Relaxed structures from a DFT study of N on O's site in amorphous Ga-Zn oxide (Ga:Zn = 1:1)

They can include metastable forms and reference structures, such as a clean host or a free molecule. Learned potentials proposed many of the starting structures, and made any amorphous part.

A periodic cell (Ga36NO89Zn36, charge +1), relaxed in r2SCAN:
162
Lattice="12.6973 0 0 0 12.6973 0 0 0 12.6973" pbc="T T T"
Zn 7.077 7.321 0.078
O 0.475 7.247 0.231
O 5.651 1.004 0.258
O 8.963 0.424 0.41
Zn 3.752 1.066 0.722
Zn 6.345 2.687 0.689
Ga 0.636 5.502 0.938
O 2.984 11.992 0.895
O 7.082 11.189 1.026
Zn 12.051 8.766 1.203
N 10.153 12.495 1.221
Ga 11.288 1.43 1.504
O 5.851 6.229 1.538
O 7.832 8.453 1.465
Zn 10.108 4.662 1.552
Zn 1.223 11.787 1.62
O 3.155 8.213 1.792
O 0.43 1.414 1.933
Ga 8.433 12.098 2.015
O 1.883 4.701 2.118
O 11.862 5.395 2.081
O 0.593 9.984 2.093
Zn 1.82 2.784 2.232
O 7.089 3.425 2.223
Ga 6.798 9.749 2.2
O 10.416 2.864 2.32
O 8.748 5.811 2.394
O 3.425 1.782 2.524
O 10.786 8.031 2.526
Ga 6.99 5.234 2.607
Ga 9.001 7.644 2.615
Zn 4.678 7.358 2.683
Ga 1.825 8.86 2.846
O 7.687 0.659 3.113
Ga 11.794 6.719 3.342
O 0.9 7.278 3.302
O 5.574 8.999 3.302
O 8.028 10.667 3.304
O 4.805 11.817 3.523
Ga 2.011 5.78 3.604
Ga 7.425 2.365 3.68
O 1.831 12.305 3.739
Ga 3.573 0.459 3.791
O 11.211 0.812 3.907
Zn 0.426 0.986 3.889
Ga 10.441 2.51 4.12
O 3.67 6.332 4.099
Zn 6.552 12.145 4.101
O 6.443 5.337 4.337
Zn 4.374 10.094 4.35
O 8.433 8.042 4.396
O 2.453 9.615 4.424
O 8.791 2.931 4.769
O 1.47 2.132 5.03
O 6.137 2.298 4.989
Ga 1.47 11.017 5.022
Zn 10.698 12.009 5.004
O 1.087 5.184 5.052
O 11.274 6.518 5.065
Ga 8.243 9.875 5.054
Zn 7.22 6.711 5.413
O 10.033 10.194 5.371
O 11.475 3.334 5.471
O 3.892 0.676 5.626
Zn 5.695 4.077 5.572
O 12.446 11.124 5.559
Ga 0.623 3.578 5.73
O 7.293 11.432 5.705
Zn 9.813 7.526 5.83
Ga 3.852 6.439 5.933
O 9.712 0.469 6.241
Zn 0.354 6.722 6.16
O 5.473 7.265 6.274
O 4.562 10.031 6.344
Zn 5.557 0.989 6.351
Zn 10.513 4.913 6.428
O 8.802 5.973 6.44
Zn 2.277 1.16 6.541
Zn 8.026 2.747 6.619
Ga 11.421 9.754 6.562
O 2.321 7.082 6.674
O 7.6 8.955 6.729
O 4.185 4.754 6.789
O 1.942 11.708 6.804
Zn 10.942 1.782 6.876
O 12.637 8.457 7.044
Ga 8.264 12.361 6.967
Ga 5.781 8.881 7.092
O 12.625 1.055 7.439
O 6.776 4.085 7.351
O 7.101 1.073 7.48
O 9.76 3.219 7.491
O 1.005 3.697 7.531
O 10.136 8.461 7.599
Ga 3.414 10.781 7.554
O 11.755 5.936 7.685
Ga 0.209 11.958 7.672
O 11.325 11.059 7.868
Zn 8.08 5.577 8.129
Zn 2.873 3.699 8.24
Ga 8.638 9.369 8.239
Ga 5.412 4.983 8.257
O 8.445 11.213 8.343
O 2.694 1.664 8.399
Ga 2.343 7.737 8.359
Ga 11.645 7.657 8.567
O 2.543 9.54 8.579
O 4.473 11.876 8.593
Zn 0.585 2.209 8.845
Zn 0.153 4.979 8.934
O 6.461 6.343 8.883
O 5.811 9.139 8.946
O 3.829 6.957 9.194
Ga 9.713 3.293 9.312
Ga 3.72 0.594 9.508
Zn 7.042 1.132 9.497
O 4.347 4.184 9.521
O 1.074 6.898 9.48
O 0.527 11.719 9.573
O 8.859 4.852 9.718
Zn 11.353 10.742 9.747
O 11.51 3.5 9.828
Zn 5.639 10.845 9.833
O 1.729 4.262 9.947
Ga 5.47 7.546 9.871
O 12.252 9.046 9.869
O 5.216 1.561 10.019
O 8.795 1.848 9.974
Zn 1.331 9.904 10.043
O 8.76 9.29 10.068
O 10.956 6.899 10.314
Zn 8.627 11.211 10.321
Zn 2.76 5.868 10.403
O 0.753 1.804 10.731
O 7.025 12.164 10.657
O 2.79 12.45 10.898
Ga 4.785 3.079 10.955
O 10.354 11.866 10.951
Ga 0.943 0.035 11.086
Ga 9.655 5.768 11.075
Zn 12.671 7.51 11.101
Zn 9.687 1.049 11.414
Ga 1.76 3.204 11.438
Zn 9.815 8.496 11.446
Ga 11.603 3.407 11.692
O 5.546 7.343 11.655
O 2.291 9.521 11.676
O 5.04 10.826 11.711
O 3.325 2.57 12.054
O 5.801 4.013 12.125
O 8.799 6.99 12.068
Ga 3.274 11.002 12.098
O 10.3 4.549 12.294
O 2.951 6.002 12.286
O 11.192 1.791 12.368
Ga 6.233 12.09 12.363
O 0.476 4.039 12.479
O 0.171 11.935 12.545
Zn 4.83 5.679 12.598
O 10.933 9.57 12.571
Ga 11.09 11.382 12.611
Zn 2.556 7.87 12.693

A periodic cell (Ga36NO89Zn36, charge +1), relaxed in HSE06:
162
Lattice="12.6973 0 0 0 12.6973 0 0 0 12.6973" pbc="T T T"
Zn 2.555 7.865 0.01
Zn 7.086 7.323 0.079
O 0.471 7.239 0.229
O 5.664 1.001 0.258
O 8.98 0.419 0.401
Zn 3.769 1.065 0.738
Zn 6.364 2.692 0.671
Ga 0.622 5.505 0.948
O 2.99 11.991 0.891
O 7.091 11.193 1.025
Zn 12.037 8.762 1.208
N 10.138 12.514 1.2
Ga 11.279 1.446 1.51
O 5.855 6.227 1.536
O 7.837 8.456 1.47
Zn 10.103 4.663 1.557
Zn 1.246 11.733 1.62
O 3.141 8.195 1.808
O 0.41 1.474 1.946
Ga 8.441 12.098 2.012
O 1.874 4.719 2.122
O 11.855 5.401 2.089
O 0.6 9.956 2.097
Zn 1.827 2.8 2.239
O 7.082 3.424 2.223
Ga 6.809 9.752 2.196
O 10.396 2.867 2.331
O 8.737 5.819 2.389
O 3.42 1.782 2.534
O 10.779 8.021 2.534
Ga 6.987 5.232 2.603
Ga 8.995 7.645 2.624
Zn 4.678 7.356 2.684
Ga 1.822 8.841 2.865
O 7.688 0.662 3.094
O 0.892 7.272 3.328
O 5.568 9.013 3.278
O 8.031 10.671 3.301
Ga 11.789 6.717 3.352
O 4.8 11.831 3.541
Ga 2.007 5.779 3.615
Ga 7.419 2.36 3.673
O 1.83 12.306 3.737
Ga 3.565 0.465 3.804
O 11.202 0.811 3.897
Zn 0.421 0.986 3.873
Ga 10.432 2.499 4.125
O 3.664 6.326 4.107
Zn 6.561 12.144 4.077
O 6.444 5.34 4.329
Zn 4.378 10.099 4.349
O 8.423 8.05 4.399
O 2.459 9.623 4.419
O 8.78 2.907 4.771
O 1.445 2.124 5.044
O 6.117 2.292 4.964
Ga 1.46 11.012 5.007
Zn 10.707 11.998 4.998
O 1.077 5.171 5.05
O 11.263 6.517 5.066
Ga 8.241 9.881 5.058
Zn 7.219 6.708 5.413
O 10.017 10.187 5.399
O 11.465 3.324 5.473
O 12.427 11.05 5.451
O 3.882 0.681 5.635
Zn 5.694 4.074 5.554
Ga 0.61 3.574 5.736
O 7.294 11.442 5.693
Zn 9.807 7.534 5.835
Ga 3.858 6.441 5.935
O 9.723 0.464 6.234
Zn 0.35 6.715 6.16
Zn 5.557 1.005 6.342
O 5.472 7.277 6.269
Zn 10.511 4.918 6.43
O 8.798 5.98 6.448
O 4.558 10.031 6.354
Zn 2.268 1.161 6.544
Ga 11.457 9.76 6.536
Zn 8.037 2.747 6.626
O 2.327 7.073 6.675
O 7.597 8.976 6.738
O 4.191 4.756 6.779
O 1.911 11.692 6.804
Zn 10.944 1.775 6.88
Ga 8.269 12.366 6.948
O 12.639 8.446 7.043
Ga 5.782 8.884 7.098
O 6.772 4.077 7.337
O 7.106 1.069 7.473
O 12.623 1.055 7.478
O 9.765 3.215 7.504
O 1.002 3.698 7.531
O 10.149 8.47 7.594
Ga 3.398 10.769 7.551
O 11.754 5.941 7.687
Ga 0.248 11.981 7.75
O 11.391 11.053 7.848
Zn 8.069 5.571 8.133
Zn 2.87 3.691 8.241
Ga 5.411 4.966 8.244
Ga 8.665 9.392 8.22
O 8.488 11.232 8.325
O 2.689 1.655 8.404
Ga 2.339 7.729 8.355
Ga 11.641 7.663 8.559
O 2.523 9.532 8.57
O 4.439 11.858 8.607
Zn 0.59 2.225 8.866
Zn 0.152 4.982 8.932
O 6.444 6.331 8.868
O 5.8 9.129 8.948
O 3.822 6.959 9.193
Ga 9.714 3.298 9.32
Ga 3.714 0.589 9.514
Zn 7.043 1.133 9.496
O 4.353 4.168 9.506
O 1.082 6.889 9.484
O 0.533 11.715 9.62
O 8.868 4.857 9.717
Zn 11.351 10.731 9.733
O 11.507 3.503 9.841
Zn 5.622 10.833 9.838
O 1.733 4.248 9.945
Ga 5.465 7.533 9.862
O 12.254 9.037 9.868
O 5.208 1.556 10.015
O 8.793 1.862 9.987
O 8.797 9.318 10.044
Zn 1.335 9.888 10.056
O 10.957 6.897 10.307
Zn 8.633 11.23 10.305
Zn 2.75 5.868 10.398
O 7.021 12.155 10.651
O 0.757 1.802 10.752
Ga 4.777 3.074 10.948
O 10.368 11.867 10.946
O 2.791 12.455 10.91
Ga 0.951 0.042 11.122
Ga 9.656 5.776 11.072
Zn 12.666 7.49 11.094
Zn 9.707 1.052 11.409
Ga 1.759 3.208 11.445
Zn 9.817 8.507 11.437
O 5.568 7.337 11.639
Ga 11.602 3.425 11.701
O 2.303 9.525 11.685
O 5.045 10.83 11.719
O 8.798 7.003 12.046
O 3.323 2.575 12.053
O 5.802 4.003 12.106
Ga 3.283 11.004 12.099
O 10.302 4.567 12.295
O 2.971 6.01 12.27
O 11.188 1.816 12.378
Ga 6.242 12.089 12.361
O 0.477 4.062 12.468
Zn 4.847 5.681 12.585
O 10.932 9.583 12.576
Ga 11.089 11.391 12.613
O 0.166 11.949 12.573

A periodic cell (Ga36NO89Zn36, net moment 1 μB), relaxed in r2SCAN:
162
Lattice="12.6973 0 0 0 12.6973 0 0 0 12.6973" pbc="T T T"
O 8.073 0.996 0.115
O 5.46 1.068 0.115
Zn 7.067 7.33 0.109
O 0.469 7.231 0.242
Zn 6.753 2.497 0.482
Zn 3.709 1.091 0.809
O 2.978 11.982 0.932
Ga 0.578 5.497 0.968
O 7.168 11.306 0.989
Zn 12.02 8.73 1.23
N 10.325 12.431 1.341
O 5.846 6.223 1.539
O 7.852 8.49 1.453
Ga 11.329 1.433 1.569
Zn 10.062 4.644 1.57
Ga 8.427 12.592 1.581
Zn 1.247 11.704 1.654
O 3.1 8.124 1.804
O 0.458 1.503 1.955
O 1.862 4.742 2.13
O 11.815 5.393 2.108
O 0.58 9.935 2.104
O 7.073 3.387 2.17
Ga 6.87 9.848 2.168
Zn 1.85 2.834 2.257
O 10.387 2.853 2.344
O 8.703 5.808 2.39
O 3.408 1.796 2.606
Ga 6.951 5.174 2.584
Ga 8.954 7.641 2.645
O 10.75 8.019 2.557
Zn 4.686 7.376 2.666
Ga 1.815 8.827 2.868
O 7.819 0.712 3.092
O 5.545 9.055 3.167
Ga 11.757 6.711 3.377
O 0.862 7.276 3.369
O 7.957 10.635 3.419
O 4.875 11.863 3.534
Ga 2.008 5.799 3.629
Ga 7.397 2.394 3.667
O 1.841 12.295 3.741
Ga 3.598 0.447 3.835
O 11.241 0.812 3.877
Zn 0.464 0.999 3.889
Zn 6.703 12.117 3.98
Ga 10.41 2.48 4.146
O 3.673 6.336 4.119
O 6.427 5.237 4.336
Zn 4.417 10.124 4.312
O 8.403 7.992 4.436
O 2.49 9.627 4.4
O 8.766 2.948 4.781
Zn 10.684 11.96 4.915
O 6.113 2.231 4.973
Ga 1.44 10.988 4.996
O 1.474 2.108 5.095
O 1.085 5.163 5.067
O 11.243 6.491 5.095
Ga 8.164 9.866 5.094
O 12.381 10.949 5.325
Zn 7.207 6.625 5.393
O 11.477 3.308 5.475
O 9.939 10.211 5.475
Zn 5.664 3.993 5.601
O 3.9 0.588 5.679
Ga 0.619 3.563 5.764
O 7.192 11.525 5.77
Zn 9.786 7.523 5.86
Ga 3.86 6.411 5.958
O 9.752 0.467 6.168
Zn 0.344 6.7 6.171
Zn 5.664 0.768 6.259
O 5.486 7.245 6.265
O 4.526 9.994 6.337
Zn 10.501 4.899 6.439
O 8.78 5.956 6.462
Ga 11.448 9.758 6.524
Zn 2.316 1.158 6.578
Zn 8.026 2.728 6.626
O 2.324 7.062 6.688
O 4.179 4.722 6.822
O 7.569 8.998 6.762
O 1.869 11.681 6.8
Zn 10.947 1.763 6.879
Ga 8.327 12.365 6.949
O 12.638 8.438 7.044
Ga 5.753 8.859 7.104
O 6.766 4.048 7.375
O 7.154 1.067 7.466
O 12.606 1.066 7.525
O 9.771 3.214 7.486
Ga 3.377 10.76 7.536
O 0.994 3.703 7.563
O 10.146 8.448 7.614
O 11.738 5.928 7.698
Ga 0.272 12.003 7.82
O 11.437 11.046 7.851
Zn 8.056 5.56 8.147
Ga 8.672 9.388 8.232
Zn 2.854 3.664 8.296
Ga 5.402 4.906 8.305
O 8.618 11.234 8.323
O 2.644 1.639 8.444
Ga 2.31 7.74 8.367
Ga 11.661 7.663 8.579
O 2.485 9.549 8.586
O 4.426 11.842 8.594
Zn 0.518 2.253 8.921
O 6.426 6.302 8.896
Zn 0.144 5.004 8.953
O 5.769 9.117 8.955
O 3.8 6.974 9.204
Ga 9.714 3.271 9.308
Ga 3.724 0.581 9.513
Zn 7.045 1.15 9.456
O 1.025 6.92 9.474
O 4.319 4.167 9.599
O 8.874 4.839 9.718
O 0.514 11.73 9.68
Zn 11.303 10.776 9.756
O 8.82 1.81 9.923
O 11.508 3.47 9.851
Ga 5.456 7.523 9.882
O 12.225 9.075 9.894
Zn 5.589 10.813 9.859
O 5.206 1.581 9.961
O 1.69 4.274 9.974
O 8.747 9.305 10.066
Zn 1.322 9.895 10.107
O 10.951 6.897 10.33
Zn 8.603 11.23 10.307
Zn 2.823 5.817 10.399
O 6.973 12.147 10.539
O 0.727 1.821 10.815
O 2.815 12.46 10.933
O 10.299 11.879 11.035
Ga 4.799 3.005 11.053
Ga 9.649 5.759 11.086
Zn 12.652 7.518 11.119
Ga 0.983 0.06 11.168
Zn 9.795 8.501 11.45
Zn 9.514 1.071 11.536
Ga 1.739 3.246 11.485
Ga 11.566 3.353 11.72
O 5.551 7.313 11.661
O 2.344 9.519 11.702
O 5.093 10.853 11.758
O 3.286 2.624 12.119
O 5.909 3.947 12.12
O 8.779 6.989 12.055
Ga 3.33 11.012 12.136
O 10.273 4.526 12.306
O 3.007 5.967 12.275
Ga 6.285 12.233 12.306
O 11.09 1.757 12.428
O 0.419 4.041 12.51
Zn 4.894 5.589 12.584
O 10.953 9.551 12.569
Ga 11.127 11.361 12.647
O 0.199 11.929 12.594
Zn 2.587 7.827 12.677

A periodic cell (Ga36NO89Zn36, net moment 1 μB), relaxed in HSE06:
162
Lattice="12.6973 0 0 0 12.6973 0 0 0 12.6973" pbc="T T T"
O 8.074 0.996 0.103
O 5.466 1.053 0.128
Zn 7.076 7.325 0.11
O 0.461 7.223 0.24
Zn 6.745 2.497 0.479
Zn 3.72 1.082 0.818
O 2.976 11.976 0.922
Ga 0.573 5.498 0.972
O 7.173 11.305 0.989
Zn 12.005 8.727 1.234
N 10.327 12.445 1.336
O 5.847 6.22 1.538
O 7.855 8.486 1.459
Ga 11.331 1.453 1.577
Zn 10.063 4.65 1.576
Zn 1.258 11.664 1.643
Ga 8.421 12.603 1.564
O 3.083 8.12 1.822
O 0.448 1.549 1.967
O 1.856 4.758 2.135
O 11.815 5.401 2.113
O 0.576 9.918 2.113
O 7.068 3.386 2.173
Ga 6.875 9.843 2.164
Zn 1.865 2.85 2.263
O 10.384 2.86 2.356
O 8.694 5.812 2.386
O 3.405 1.791 2.611
Ga 6.947 5.171 2.582
O 10.744 8.007 2.564
Zn 4.681 7.376 2.661
Ga 8.949 7.64 2.654
Ga 1.806 8.818 2.888
O 7.815 0.712 3.075
O 5.536 9.063 3.144
Ga 11.755 6.709 3.385
O 0.855 7.275 3.393
O 7.953 10.623 3.421
O 4.87 11.87 3.545
Ga 2.003 5.801 3.638
Ga 7.397 2.388 3.663
O 1.839 12.297 3.746
Ga 3.595 0.448 3.841
O 11.24 0.815 3.874
Zn 0.466 1.005 3.879
Zn 6.708 12.11 3.958
O 3.665 6.334 4.125
Ga 10.41 2.476 4.151
O 6.427 5.243 4.329
Zn 4.414 10.125 4.306
O 8.399 7.995 4.439
O 2.483 9.637 4.402
O 8.763 2.927 4.78
Zn 10.691 11.961 4.918
O 6.11 2.232 4.96
Ga 1.438 10.995 4.999
O 1.46 2.106 5.108
O 1.079 5.155 5.068
O 11.238 6.49 5.097
Ga 8.17 9.873 5.095
O 12.382 10.941 5.317
Zn 7.207 6.622 5.395
O 11.473 3.304 5.48
O 9.944 10.205 5.476
Zn 5.661 3.994 5.586
O 3.9 0.597 5.677
Ga 0.613 3.562 5.77
O 7.202 11.541 5.756
Zn 9.779 7.521 5.859
Ga 3.862 6.415 5.958
O 9.761 0.465 6.171
Zn 5.669 0.78 6.248
Zn 0.342 6.703 6.173
O 5.484 7.252 6.266
O 4.528 9.994 6.343
Zn 10.502 4.905 6.443
O 8.779 5.958 6.471
Ga 11.456 9.764 6.522
Zn 2.319 1.155 6.577
Zn 8.031 2.734 6.63
O 2.328 7.06 6.691
O 4.181 4.727 6.811
O 7.566 9.02 6.763
O 1.864 11.674 6.805
Zn 10.947 1.765 6.883
Ga 8.327 12.376 6.939
O 12.626 8.436 7.044
Ga 5.755 8.86 7.106
O 6.758 4.047 7.364
O 7.157 1.07 7.465
O 9.773 3.217 7.497
Ga 3.373 10.75 7.536
O 12.596 1.062 7.553
O 0.993 3.702 7.565
O 10.143 8.454 7.609
O 11.743 5.938 7.704
Ga 0.277 12.006 7.835
O 11.452 11.041 7.852
Zn 8.047 5.545 8.152
Ga 8.683 9.409 8.217
Zn 2.853 3.655 8.302
Ga 5.395 4.903 8.292
O 8.623 11.249 8.309
O 2.648 1.631 8.445
Ga 2.321 7.727 8.368
Ga 11.643 7.67 8.572
O 2.486 9.533 8.577
O 4.406 11.827 8.606
Zn 0.527 2.255 8.93
O 6.418 6.291 8.887
Zn 0.147 5.004 8.953
O 5.768 9.105 8.956
O 3.807 6.961 9.2
Ga 9.719 3.273 9.315
Ga 3.722 0.575 9.516
Zn 7.044 1.148 9.459
O 1.057 6.903 9.493
O 4.327 4.151 9.58
O 8.884 4.84 9.721
O 0.519 11.72 9.688
Zn 11.315 10.766 9.755
O 8.821 1.82 9.928
O 11.506 3.473 9.864
Ga 5.458 7.509 9.875
O 12.233 9.06 9.888
Zn 5.585 10.804 9.861
O 5.2 1.571 9.97
O 1.695 4.254 9.974
O 8.78 9.329 10.047
Zn 1.331 9.884 10.1
O 10.951 6.896 10.321
Zn 8.613 11.249 10.29
Zn 2.795 5.827 10.401
O 6.973 12.139 10.539
O 0.727 1.811 10.824
O 2.81 12.455 10.931
Ga 4.788 3.005 11.042
O 10.309 11.882 11.034
Ga 9.653 5.764 11.083
Zn 12.65 7.501 11.11
Ga 0.984 0.054 11.171
Zn 9.794 8.509 11.443
Zn 9.523 1.08 11.537
Ga 1.735 3.236 11.485
O 5.571 7.305 11.649
Ga 11.566 3.367 11.728
O 2.348 9.523 11.703
O 5.094 10.854 11.758
O 8.779 6.997 12.036
O 3.283 2.621 12.111
O 5.898 3.937 12.108
Ga 3.334 11.011 12.129
O 10.281 4.544 12.308
O 3.017 5.98 12.267
Ga 6.288 12.228 12.304
O 11.086 1.778 12.44
O 0.424 4.053 12.501
Zn 4.901 5.593 12.575
O 10.95 9.561 12.572
Ga 11.128 11.367 12.644
O 0.196 11.936 12.6
Zn 2.581 7.83 12.695

A periodic cell (Ga36NO89Zn36, charge -1), relaxed in r2SCAN:
162
Lattice="12.6973 0 0 0 12.6973 0 0 0 12.6973" pbc="T T T"
Ga 11.064 11.395 0.015
O 8.014 0.946 0.084
O 5.422 1.109 0.058
Zn 7.07 7.331 0.117
O 0.485 7.242 0.234
Zn 6.773 2.479 0.504
Zn 3.702 1.075 0.821
O 2.946 11.986 0.949
Ga 0.584 5.508 0.957
O 7.19 11.314 1.016
Zn 11.996 8.802 1.234
Ga 11.292 1.323 1.528
O 7.845 8.482 1.471
N 10.404 12.328 1.482
Zn 10.078 4.628 1.569
O 5.859 6.213 1.559
Zn 1.168 11.78 1.624
Ga 8.562 12.562 1.559
O 3.109 8.111 1.795
O 0.456 1.423 1.928
O 1.846 4.721 2.13
O 11.818 5.41 2.097
O 0.599 9.955 2.087
Zn 1.818 2.802 2.22
O 7.085 3.379 2.185
Ga 6.862 9.854 2.165
O 10.438 2.832 2.313
O 8.717 5.8 2.401
O 10.746 8.036 2.55
O 3.401 1.799 2.609
Ga 6.965 5.164 2.605
Zn 4.686 7.369 2.671
Ga 8.956 7.638 2.656
Ga 1.824 8.839 2.841
O 7.838 0.706 3.04
O 5.533 9.052 3.158
O 0.875 7.28 3.348
Ga 11.766 6.733 3.358
O 7.917 10.604 3.465
O 4.879 11.861 3.514
Ga 2.011 5.795 3.618
Ga 7.45 2.369 3.668
Ga 3.599 0.439 3.83
O 1.848 12.303 3.76
Zn 0.491 1.016 3.895
Zn 6.72 12.129 3.927
O 11.301 0.887 4.031
Ga 10.462 2.537 4.122
O 3.677 6.321 4.122
Zn 4.412 10.131 4.302
O 6.425 5.224 4.354
O 2.487 9.625 4.388
O 8.408 7.974 4.452
O 8.809 2.975 4.764
Zn 10.654 11.962 4.841
O 6.202 2.201 5.016
Ga 1.422 10.98 4.981
O 1.509 2.14 5.098
O 1.105 5.179 5.074
O 11.251 6.509 5.074
Ga 8.142 9.845 5.113
O 12.362 10.943 5.303
Zn 7.207 6.615 5.405
O 11.494 3.368 5.482
O 9.906 10.236 5.486
Zn 5.687 3.956 5.617
O 3.933 0.591 5.665
Ga 0.635 3.58 5.773
O 7.111 11.595 5.784
Zn 9.806 7.516 5.872
Ga 3.861 6.389 5.964
O 9.719 0.446 6.154
Zn 5.727 0.638 6.221
Zn 0.341 6.711 6.159
O 5.481 7.24 6.27
O 4.512 9.992 6.33
Zn 10.496 4.893 6.453
O 8.781 5.962 6.472
Ga 11.429 9.78 6.52
Zn 2.356 1.167 6.56
Zn 8.027 2.684 6.608
O 2.335 7.05 6.704
Zn 10.935 1.744 6.809
O 4.192 4.7 6.837
O 7.544 9.017 6.768
O 1.869 11.681 6.781
O 12.631 8.455 7.009
Ga 8.322 12.352 6.964
Ga 5.728 8.857 7.11
O 6.784 4.034 7.391
O 7.166 1.059 7.498
O 12.594 1.08 7.499
O 9.768 3.193 7.479
Ga 3.36 10.751 7.534
O 1.003 3.714 7.575
O 10.152 8.453 7.619
O 11.729 5.932 7.676
Ga 0.272 12.019 7.793
O 11.441 11.058 7.853
Zn 8.052 5.552 8.152
Ga 8.671 9.37 8.242
Zn 2.857 3.647 8.316
Ga 5.415 4.862 8.326
O 8.624 11.211 8.322
O 2.65 1.634 8.433
Ga 2.293 7.725 8.385
Ga 11.715 7.674 8.577
O 2.472 9.537 8.578
O 4.413 11.821 8.601
Zn 0.48 2.261 8.901
Zn 0.149 5.025 8.944
O 6.408 6.291 8.898
O 5.733 9.115 8.961
Ga 9.719 3.263 9.301
O 3.772 6.983 9.251
O 0.922 6.957 9.409
Ga 3.724 0.573 9.507
Zn 7.057 1.15 9.468
O 4.328 4.157 9.64
O 0.547 11.753 9.646
O 8.887 4.841 9.712
O 11.516 3.492 9.84
Zn 11.334 10.82 9.774
O 5.202 1.583 9.942
Ga 5.453 7.521 9.889
O 12.233 9.112 9.896
Zn 5.583 10.812 9.893
O 8.822 1.825 9.952
O 1.7 4.308 9.979
O 8.658 9.27 10.073
Zn 1.334 9.917 10.113
O 10.939 6.928 10.326
Zn 8.603 11.212 10.307
Zn 2.952 5.729 10.435
O 6.973 12.141 10.528
O 0.739 1.827 10.782
O 2.821 12.474 10.943
O 10.284 11.868 11.023
Ga 4.81 2.943 11.113
Ga 9.651 5.778 11.076
Zn 12.625 7.562 11.133
Ga 0.98 0.066 11.155
Zn 9.78 8.521 11.437
Ga 1.726 3.25 11.471
Zn 9.515 1.043 11.56
Ga 11.554 3.37 11.716
O 5.555 7.299 11.668
O 2.382 9.526 11.688
O 5.114 10.894 11.796
O 3.261 2.638 12.142
O 5.916 3.936 12.14
O 8.772 6.996 12.052
Ga 3.345 11.031 12.156
O 10.274 4.554 12.303
O 3.027 5.961 12.304
Ga 6.35 12.287 12.328
O 11.091 1.775 12.396
O 0.416 4.05 12.502
O 10.955 9.558 12.529
O 0.18 11.906 12.54
Zn 4.912 5.572 12.612
Zn 2.59 7.831 12.663
